Relaxed structures from a DFT study of a free-standing (001) film of 6 cation layers cut from tetragonal (P42/nmc) Hf0.5Zr0.5O2; indexed on a 3.6 × 3.6 × 5.2 Å cell, Hf and Zr in alternate planes, with 1 NH3 taken up on each face per 26 Å² cell

They can include metastable forms, forms that only their symmetry keeps from distorting, and reference structures, such as a clean host or a free molecule. Many lattices were held, and may come from another functional. Learned potentials proposed many of the starting structures, and made any amorphous part.

A film (6 H, 6 Hf, 2 N, 24 O and 6 Zr atoms), relaxed in r2SCAN+rVV10:
44
Lattice="5.0628 0 0 0 5.0632 0 0 0 31.6" pbc="T T F"
H 3.849 0.825 6.994
H 2.772 1.964 7.425
N 3.459 1.316 7.79
H 0.228 5.002 8.16
O 0.915 0.648 8.303
O 4.119 3.87 8.295
Hf 4.875 2.292 9.204
Zr 2.64 4.863 9.262
O 1.615 3.087 9.693
O 3.866 1.021 10.458
O 1.39 0.68 10.9
O 3.911 3.551 10.9
Zr 2.426 2.253 11.695
Hf 4.911 4.992 12.035
O 1.125 3.493 12.616
O 3.79 1.382 13.038
O 1.243 1.088 13.397
O 3.829 3.946 13.632
Hf 0.17 2.577 14.34
Zr 2.681 0.222 14.66
O 1.038 4.148 15.303
O 3.96 1.583 15.654
O 1.421 1.55 15.962
O 3.511 4.234 16.393
Hf 0.177 0.205 16.973
Zr 2.687 2.595 17.284
O 0.912 3.618 17.907
O 3.962 1.232 18.267
O 1.415 1.202 18.562
O 3.423 3.589 19.095
Hf 0.145 2.564 19.592
Zr 2.619 0.169 19.938
O 0.853 4.23 20.551
O 3.885 1.546 20.855
O 1.337 1.589 21.148
O 3.351 4.365 21.941
Hf 0.101 0.32 22.306
Zr 2.62 2.535 22.471
O 0.871 3.649 23.229
O 4.156 1.729 23.395
H 0.189 2.95 23.42
N 1.565 1.094 23.822
H 2.232 0.427 24.19
H 1.02 1.433 24.606

A film (6 H, 6 Hf, 2 N, 24 O and 6 Zr atoms), relaxed in r2SCAN+rVV10:
44
Lattice="5.0628 0 0 0 5.0632 0 0 0 33.3" pbc="T T F"
H 1.947 3.787 6.997
H 1.908 2.244 7.611
N 1.627 3.21 7.766
H 0.602 3.253 7.829
O 4.128 2.789 8.899
O 1.56 0.58 9.217
Zr 2.686 3.952 9.765
Hf 0.146 1.625 10.155
O 3.996 0.11 10.612
O 1.242 3.211 11.043
O 3.747 2.775 11.511
O 0.958 0.823 11.993
Hf 4.841 4.27 12.434
Zr 2.313 2.043 12.83
O 3.517 0.446 13.28
O 1.226 3.608 13.791
O 3.82 3.145 14.145
O 1.536 1.247 14.68
Zr 2.732 4.696 15.111
Hf 0.193 2.477 15.519
O 4.076 0.868 15.955
O 1.268 4.019 16.487
O 3.782 3.559 16.808
O 0.974 1.647 17.34
Hf 4.856 0.038 17.776
Zr 2.317 2.883 18.183
O 3.513 1.269 18.615
O 1.23 4.434 19.149
O 3.823 3.971 19.504
O 1.533 2.07 20.014
Zr 2.736 0.473 20.464
Hf 0.208 3.309 20.86
O 4.091 1.693 21.301
O 1.301 4.805 21.784
O 3.807 4.37 22.252
O 1.052 2.407 22.683
Hf 4.902 0.893 23.14
Zr 2.361 3.63 23.53
O 3.488 1.938 24.077
O 0.918 4.792 24.395
H 4.439 4.324 25.476
N 3.415 4.375 25.532
H 3.14 0.281 25.677
H 3.085 3.807 26.303

A film (6 H, 6 Hf, 2 N, 24 O and 6 Zr atoms), relaxed in r2SCAN+rVV10:
44
Lattice="5.0628 0 0 0 5.0632 0 0 0 31.8" pbc="T T F"
H 1.381 2.446 6.98
H 0.454 3.708 7.428
N 1.133 3.036 7.766
H 2.959 1.57 8.192
O 3.683 2.262 8.15
O 1.754 0.569 8.65
Zr 2.644 3.899 9.123
Hf 0.235 1.663 9.392
O 4.276 4.979 9.646
O 1.303 3.212 10.488
O 3.794 2.719 10.75
O 0.901 0.876 11.305
Hf 4.87 4.266 11.677
Zr 2.325 2.066 12.124
O 3.424 0.369 12.428
O 1.209 3.637 13.11
O 3.83 3.122 13.388
O 1.614 1.299 13.999
Zr 2.738 4.687 14.353
Hf 0.203 2.499 14.789
O 4.156 0.824 15.136
O 1.289 4.05 15.767
O 3.778 3.549 16.033
O 0.91 1.712 16.664
Hf 4.864 0.036 17.012
Zr 2.329 2.912 17.447
O 3.452 1.236 17.801
O 1.237 4.477 18.413
O 3.858 3.962 18.69
O 1.643 2.167 19.373
Zr 2.741 0.47 19.677
Hf 0.197 3.333 20.123
O 4.167 1.659 20.494
O 1.272 4.88 21.05
O 3.764 4.387 21.312
O 0.79 2.619 22.154
Hf 4.831 0.872 22.408
Zr 2.422 3.699 22.677
O 3.312 1.966 23.149
H 2.107 0.965 23.608
O 1.383 0.273 23.65
N 3.933 4.562 24.034
H 4.613 3.891 24.372
H 3.685 0.089 24.82

A film (6 H, 6 Hf, 2 N, 24 O and 6 Zr atoms), relaxed in r2SCAN+rVV10:
44
Lattice="5.0628 0 0 0 5.0632 0 0 0 31.6" pbc="T T F"
H 0.946 3.882 7.017
H 2.158 2.878 7.436
N 1.49 3.544 7.801
H 0.113 0.337 8.204
O 4.082 4.178 8.218
O 0.794 1.035 8.402
Zr 2.549 4.984 9.149
Hf 0.025 2.774 9.318
O 3.27 1.756 9.677
O 1.267 4.041 10.48
O 3.816 3.996 10.752
O 0.763 1.624 11.086
Zr 2.55 2.62 11.679
Hf 0.066 5.012 12.03
O 3.315 0.949 12.502
O 1.334 3.637 13.073
O 3.88 3.662 13.318
O 0.788 0.972 13.753
Zr 2.611 5.02 14.321
Hf 0.083 2.661 14.649
O 3.34 1.659 15.162
O 1.342 4.022 15.691
O 3.892 4.022 15.922
O 0.8 1.632 16.396
Zr 2.621 2.647 16.948
Hf 0.097 5.003 17.276
O 3.349 0.942 17.804
O 1.353 3.655 18.295
O 3.908 3.631 18.538
O 0.797 0.971 19.058
Zr 2.631 5.028 19.567
Hf 0.061 2.636 19.915
O 3.351 1.646 20.479
O 1.31 4.007 20.859
O 3.863 4.044 21.126
O 0.783 1.731 21.882
Zr 2.609 2.773 22.292
Hf 0.078 4.97 22.436
O 3.433 1.014 23.184
H 2.739 0.327 23.39
O 1.633 4.2 23.38
N 4.121 3.552 23.8
H 4.77 2.868 24.167
H 3.582 3.901 24.583
